Relaxed crystal structures

CuPS (C2221), relaxed in r2SCAN:
{"group": "C222_1", "cell": {"a": 15.194, "b": 5.267, "c": 5.15}, "sites": [["Cu", "4a", 0.4167, 0, 0], ["Cu", "4a", 0.7562, 0, 0], ["P", "4a", 0.079, 0, 0], ["P", "4b", 0, 0.2535, 0.25], ["S", "8c", 0.1634, 0.2359, 0.7806]]}

CuPSe (C2221), relaxed in r2SCAN:
{"group": "C222_1", "cell": {"a": 16.018, "b": 5.442, "c": 5.3}, "sites": [["Cu", "4a", 0.4255, 0, 0], ["Cu", "4a", 0.7576, 0, 0], ["P", "4a", 0.074, 0, 0], ["P", "4b", 0, 0.2497, 0.25], ["Se", "8c", 0.162, 0.2468, 0.7727]]}

Cu2P2SeS (P21), relaxed in r2SCAN:
{"group": "P2_1", "cell": {"a": 5.356, "b": 5.216, "c": 8.272, "beta": 109.46}, "sites": [["Cu", "2a", 0.4293, 0, 0.8417], ["Cu", "2a", 0.7224, 0.0048, 0.5142], ["P", "2a", 0.0792, -0.0157, 0.1527], ["P", "2a", 0.2524, 0.2383, 0.0009], ["S", "2a", 0.4046, 0.7759, 0.3183], ["Se", "2a", 0.9295, 0.2215, 0.333]]}

Cu2AsPS2 (C2221), relaxed in r2SCAN:
{"group": "C222_1", "cell": {"a": 15.406, "b": 5.325, "c": 5.299}, "sites": [["Cu", "4a", 0.4049, 0, 0], ["Cu", "4a", 0.7565, 0, 0], ["P", "4a", 0.0836, 0, 0], ["As", "4b", 0, 0.269, 0.25], ["S", "8c", 0.1672, 0.2327, 0.7825]]}

CuPSe (Cc), relaxed in r2SCAN:
{"group": "Cc", "cell": {"a": 6.562, "b": 11.532, "c": 6.417, "beta": 108.25}, "sites": [["Cu", "4a", 0, 0.2334, 0], ["Cu", "4a", 0.0304, 0.5865, 0.0016], ["P", "4a", 0.0144, 0.926, 0.0019], ["Se", "4a", 0.3842, 0.261, 0.1075], ["P", "4a", 0.3855, 0.579, 0.132], ["Se", "4a", 0.3782, 0.9157, 0.1061]]}

CuPSe (Cmc21), relaxed in r2SCAN:
{"group": "Cmc2_1", "cell": {"a": 11.398, "b": 6.568, "c": 6.177}, "sites": [["Cu", "8b", 0.1526, 0.324, 0.99], ["P", "4a", 0, 0.8544, -0.0151], ["P", "4a", 0, 0.8367, 0.3525], ["Se", "8b", 0.1617, 0.3212, 0.3769]]}

Cu2P2SeS (P21/m), relaxed in r2SCAN:
{"group": "P2_1/m", "cell": {"a": 11.294, "b": 3.624, "c": 5.366, "beta": 89.93}, "sites": [["Cu", "2e", 0.1514, 0.25, 0.084], ["Cu", "2e", 0.3361, 0.75, 0.6179], ["P", "2e", 0.0079, 0.25, 0.3637], ["P", "2e", 0.4887, 0.75, 0.8685], ["S", "2e", 0.159, 0.75, 0.8183], ["Se", "2e", 0.3312, 0.25, 0.3226]]}

Cu2P2SeS (Cc), relaxed in r2SCAN:
{"group": "Cc", "cell": {"a": 6.429, "b": 11.311, "c": 6.34, "beta": 108.89}, "sites": [["Cu", "4a", 0, 0.2441, 0], ["Cu", "4a", 0.0294, 0.5774, -0.0151], ["P", "4a", 0.0322, 0.9259, -0.0011], ["Se", "4a", 0.394, 0.2595, 0.0999], ["P", "4a", 0.3957, 0.5801, 0.1256], ["S", "4a", 0.3776, 0.9183, 0.1013]]}

Cu2P2SeS (Cc), relaxed in r2SCAN:
{"group": "Cc", "cell": {"a": 11.126, "b": 6.454, "c": 6.082, "beta": 89.81}, "sites": [["Cu", "4a", 0.155, 0.3401, 0.995], ["Cu", "4a", 0.8418, 0.3134, 0.9746], ["P", "4a", 0.0087, 0.8485, 0.9712], ["P", "4a", 0.0056, 0.8358, 0.3424], ["S", "4a", 0.1605, 0.3223, 0.3695], ["Se", "4a", 0.8396, 0.3208, 0.3677]]}
